Relaxed structures: ScOBr on GeSe

In the stack, the two sheets are strained by up to about 3% to share a cell.

The stack (Br24Ge20O24Sc24Se20), relaxed in r2SCAN+rVV10:
112
Lattice="11.8668 0 0 -0.0878 14.399 0 0 0 25.821" pbc="T T F"
Ge 0.363 2.719 6.993
Ge 6.298 2.717 7.005
Ge 3.9 5.597 6.978
Ge 9.835 5.597 7.002
Ge 1.513 8.475 7.001
Ge 7.447 8.475 6.98
Ge 5.057 11.356 7.002
Ge 10.992 11.356 6.997
Ge 2.661 14.237 7.007
Ge 8.593 14.237 7.004
Se 0.215 0.169 7.123
Se 6.148 0.167 7.136
Se 3.764 3.046 7.111
Se 9.694 3.047 7.121
Se 1.364 5.926 7.099
Se 7.301 5.924 7.11
Se 4.91 8.808 7.095
Se 10.847 8.806 7.123
Se 2.522 11.688 7.134
Se 8.454 11.688 7.113
Se 4.324 5.921 9.436
Se 7.867 8.793 9.442
Se 3.179 0.169 9.483
Se 9.114 0.163 9.479
Se 0.792 3.05 9.461
Se 6.726 3.049 9.481
Se 10.264 5.923 9.477
Se 1.947 8.801 9.475
Se 5.488 11.679 9.478
Se 11.417 11.682 9.468
Ge 3.33 2.723 9.582
Ge 9.269 2.718 9.596
Ge 0.943 5.602 9.57
Ge 6.861 5.601 9.578
Ge 4.489 8.469 9.561
Ge 10.404 8.472 9.591
Ge 8.025 11.345 9.581
Ge 2.088 11.352 9.605
Ge 5.627 14.234 9.608
Ge 11.561 14.236 9.594
Br 0.294 1.963 13.023
Br 4.264 1.965 13.024
Br 8.203 1.964 13.024
Br 0.264 5.564 13.03
Br 4.23 5.565 13.032
Br 8.202 5.567 13.024
Br 0.257 9.171 13.021
Br 4.203 9.175 13.03
Br 8.173 9.173 13.031
Br 0.24 12.77 13.025
Br 4.184 12.771 13.019
Br 8.144 12.773 13.023
Sc 0.311 0.172 14.995
Sc 4.266 0.168 14.993
Sc 8.22 0.169 14.995
Sc 0.288 3.765 14.996
Sc 4.244 3.769 14.998
Sc 8.198 3.77 14.994
Sc 0.267 7.374 14.995
Sc 4.221 7.368 14.998
Sc 8.177 7.369 14.997
Sc 0.245 10.968 14.994
Sc 4.199 10.973 14.996
Sc 8.154 10.972 14.996
O 2.288 0.17 15.644
O 6.243 0.169 15.644
O 10.199 0.169 15.641
O 2.266 3.769 15.643
O 6.222 3.77 15.643
O 10.176 3.768 15.642
O 2.244 7.369 15.643
O 6.199 7.369 15.643
O 10.155 7.369 15.642
O 2.222 10.969 15.644
O 6.177 10.97 15.643
O 10.133 10.969 15.642
O 0.299 1.969 16.188
O 4.255 1.969 16.185
O 8.21 1.969 16.185
O 0.277 5.57 16.186
O 4.232 5.569 16.189
O 8.188 5.569 16.187
O 0.255 9.169 16.186
O 4.211 9.169 16.186
O 8.166 9.169 16.188
O 0.233 12.768 16.186
O 4.189 12.769 16.185
O 8.144 12.77 16.188
Sc 2.277 1.969 16.836
Sc 6.233 1.97 16.835
Sc 10.187 1.969 16.834
Sc 2.253 5.57 16.836
Sc 6.211 5.57 16.837
Sc 10.167 5.569 16.833
Sc 2.233 9.17 16.836
Sc 6.189 9.171 16.836
Sc 10.143 9.169 16.834
Sc 2.209 12.77 16.835
Sc 6.168 12.77 16.836
Sc 10.123 12.769 16.834
Br 2.288 0.169 18.804
Br 6.243 0.17 18.804
Br 10.198 0.168 18.802
Br 2.266 3.769 18.803
Br 6.221 3.769 18.803
Br 10.176 3.768 18.801
Br 2.244 7.369 18.803
Br 6.199 7.369 18.803
Br 10.154 7.367 18.801
Br 2.222 10.969 18.803
Br 6.177 10.969 18.804
Br 10.132 10.968 18.802
